Relaxed crystal structures

SrLa4O7 (C2/m), relaxed in HSE06:
{"group": "C2/m", "cell": {"a": 11.894, "b": 3.546, "c": 10.138, "beta": 107.31}, "sites": [["Sr", "2a", 0, 0, 0], ["La", "4i", 0.306, 0, 0.1785], ["La", "4i", 0.1094, 0, 0.4153], ["O", "4i", 0.335, 0, 0.9531], ["O", "4i", 0.0549, 0, 0.7844], ["O", "4i", 0.2706, 0, 0.6337], ["O", "2d", 0, 0.5, 0.5]]}

Sr4WO7 (P21), relaxed in HSE06:
{"group": "P2_1", "cell": {"a": 5.903, "b": 6.063, "c": 10.87, "beta": 106.03}, "sites": [["W", "2a", 0.1435, 0, 0.8002], ["Sr", "2a", 0.6514, 0.502, 0.7997], ["Sr", "2a", 0.7356, 0.0534, -0.0011], ["Sr", "2a", 0.5515, 0.9444, 0.6212], ["Sr", "2a", 0.0682, 0.4507, 0.6125], ["O", "2a", 0.131, 0.9563, 0.9724], ["O", "2a", 0.1412, 0.0396, 0.6218], ["O", "2a", 0.3352, 0.2646, 0.8436], ["O", "2a", 0.9616, 0.7354, 0.7518], ["O", "2a", 0.8651, 0.1742, 0.7694], ["O", "2a", 0.4312, 0.831, 0.8399], ["O", "2a", 0.4343, 0.5546, 0.5828]]}

Ca4WO7 (P21), relaxed in HSE06:
{"group": "P2_1", "cell": {"a": 5.615, "b": 5.839, "c": 10.249, "beta": 105.94}, "sites": [["W", "2a", 0.1405, 0, 0.7984], ["Ca", "2a", 0.6478, 0.5003, 0.7956], ["Ca", "2a", 0.7319, 0.0589, 0.9954], ["Ca", "2a", 0.5489, 0.9314, 0.6161], ["Ca", "2a", 0.0699, 0.4458, 0.6099], ["O", "2a", 0.1227, 0.9473, 0.9792], ["O", "2a", 0.1504, 0.0488, 0.6124], ["O", "2a", 0.334, 0.2776, 0.848], ["O", "2a", 0.9534, 0.7254, 0.7419], ["O", "2a", 0.8437, 0.1726, 0.7625], ["O", "2a", 0.445, 0.8292, 0.8414], ["O", "2a", 0.4257, 0.5573, 0.5814]]}

Ca4TeO7 (P21), relaxed in HSE06:
{"group": "P2_1", "cell": {"a": 5.647, "b": 5.84, "c": 10.284, "beta": 105.98}, "sites": [["Te", "2a", 0.1413, 0, 0.7973], ["Ca", "2a", 0.6491, 0.4989, 0.7959], ["Ca", "2a", 0.7334, 0.0557, 0.9963], ["Ca", "2a", 0.5499, 0.9303, 0.6147], ["Ca", "2a", 0.0738, 0.4496, 0.6105], ["O", "2a", 0.1244, 0.9466, 0.9788], ["O", "2a", 0.1525, 0.0494, 0.6123], ["O", "2a", 0.3348, 0.2765, 0.8477], ["O", "2a", 0.9498, 0.7264, 0.7412], ["O", "2a", 0.8446, 0.1749, 0.7602], ["O", "2a", 0.4423, 0.8261, 0.8406], ["O", "2a", 0.4293, 0.5554, 0.5827]]}

Eu4WO7 (P21), relaxed in HSE06:
{"group": "P2_1", "cell": {"a": 5.883, "b": 6.052, "c": 10.831, "beta": 105.98}, "sites": [["W", "2a", 0.143, 0, 0.8], ["Eu", "2a", 0.653, 0.5017, 0.7993], ["Eu", "2a", 0.733, 0.0536, 0.9991], ["Eu", "2a", 0.5509, 0.9452, 0.62], ["Eu", "2a", 0.0667, 0.4511, 0.6103], ["O", "2a", 0.1272, 0.9567, 0.9723], ["O", "2a", 0.1435, 0.0411, 0.6202], ["O", "2a", 0.3369, 0.264, 0.8437], ["O", "2a", 0.9597, 0.7346, 0.7491], ["O", "2a", 0.8625, 0.1741, 0.768], ["O", "2a", 0.4305, 0.828, 0.8411], ["O", "2a", 0.4318, 0.5577, 0.5823]]}

Ba4WO7 (P21), relaxed in B3LYP:
{"group": "P2_1", "cell": {"a": 6.312, "b": 6.328, "c": 11.665, "beta": 106.24}, "sites": [["W", "2a", 0.1457, 0, 0.801], ["Ba", "2a", 0.6576, 0.5028, 0.8035], ["Ba", "2a", 0.7387, 0.0407, 0.0017], ["Ba", "2a", 0.552, 0.9608, 0.6232], ["Ba", "2a", 0.0719, 0.4622, 0.6149], ["O", "2a", 0.1366, 0.9641, 0.9643], ["O", "2a", 0.1383, 0.0336, 0.632], ["O", "2a", 0.336, 0.2508, 0.84], ["O", "2a", 0.9664, 0.748, 0.7577], ["O", "2a", 0.8879, 0.177, 0.7731], ["O", "2a", 0.4125, 0.8292, 0.8379], ["O", "2a", 0.4409, 0.55, 0.5846]]}

Ba4WO7 (P21), relaxed in HSE06:
{"group": "P2_1", "cell": {"a": 6.267, "b": 6.231, "c": 11.532, "beta": 106.53}, "sites": [["W", "2a", 0.1466, 0, 0.8007], ["Ba", "2a", 0.6578, 0.5034, 0.8031], ["Ba", "2a", 0.7383, 0.0392, 0.0032], ["Ba", "2a", 0.5526, 0.9635, 0.6242], ["Ba", "2a", 0.0729, 0.4643, 0.6152], ["O", "2a", 0.1369, 0.9675, 0.9644], ["O", "2a", 0.1383, 0.0302, 0.6309], ["O", "2a", 0.3425, 0.2491, 0.8393], ["O", "2a", 0.9644, 0.7482, 0.7579], ["O", "2a", 0.8929, 0.183, 0.7716], ["O", "2a", 0.4115, 0.824, 0.8391], ["O", "2a", 0.4407, 0.5512, 0.5834]]}

Ba4WO7 (C2/c), relaxed in HSE06:
{"group": "C2/c", "cell": {"a": 10.639, "b": 6.116, "c": 14.69, "beta": 119}, "sites": [["W", "4a", 0, 0, 0], ["Ba", "8f", 0.3789, -0.0018, 0.0682], ["Ba", "8f", 0.1725, 0.9529, 0.2684], ["O", "8f", 0.9152, 1.0383, 0.0893], ["O", "8f", 0.1455, 0.2084, 0.0843], ["O", "8f", 0.1202, 0.7686, 0.0887], ["O", "4e", 0, 0.6317, 0.25]]}

Ba4WO7 (P21/c), relaxed in HSE06:
{"group": "P2_1/c", "cell": {"a": 14.618, "b": 6.146, "c": 10.579, "beta": 118.63}, "sites": [["W", "2a", 0, 0, 0], ["W", "2b", 0.5, 0, 0], ["Ba", "4e", 0.0686, 0.018, 0.3759], ["Ba", "4e", 0.4323, -0.0027, 0.6216], ["Ba", "4e", 0.2318, 0.9968, 0.7946], ["Ba", "4e", 0.2689, 0.4743, 0.6601], ["O", "4e", 0.2509, 0.0762, 0.5637], ["O", "4e", 0.0908, 0.0028, 0.9148], ["O", "4e", 0.0801, 0.2297, 0.1289], ["O", "4e", 0.0917, 0.7938, 0.1422], ["O", "4e", 0.4128, -0.0323, 0.0893], ["O", "4e", 0.4112, 0.2332, 0.8841], ["O", "4e", 0.4128, 0.7915, 0.8565]]}
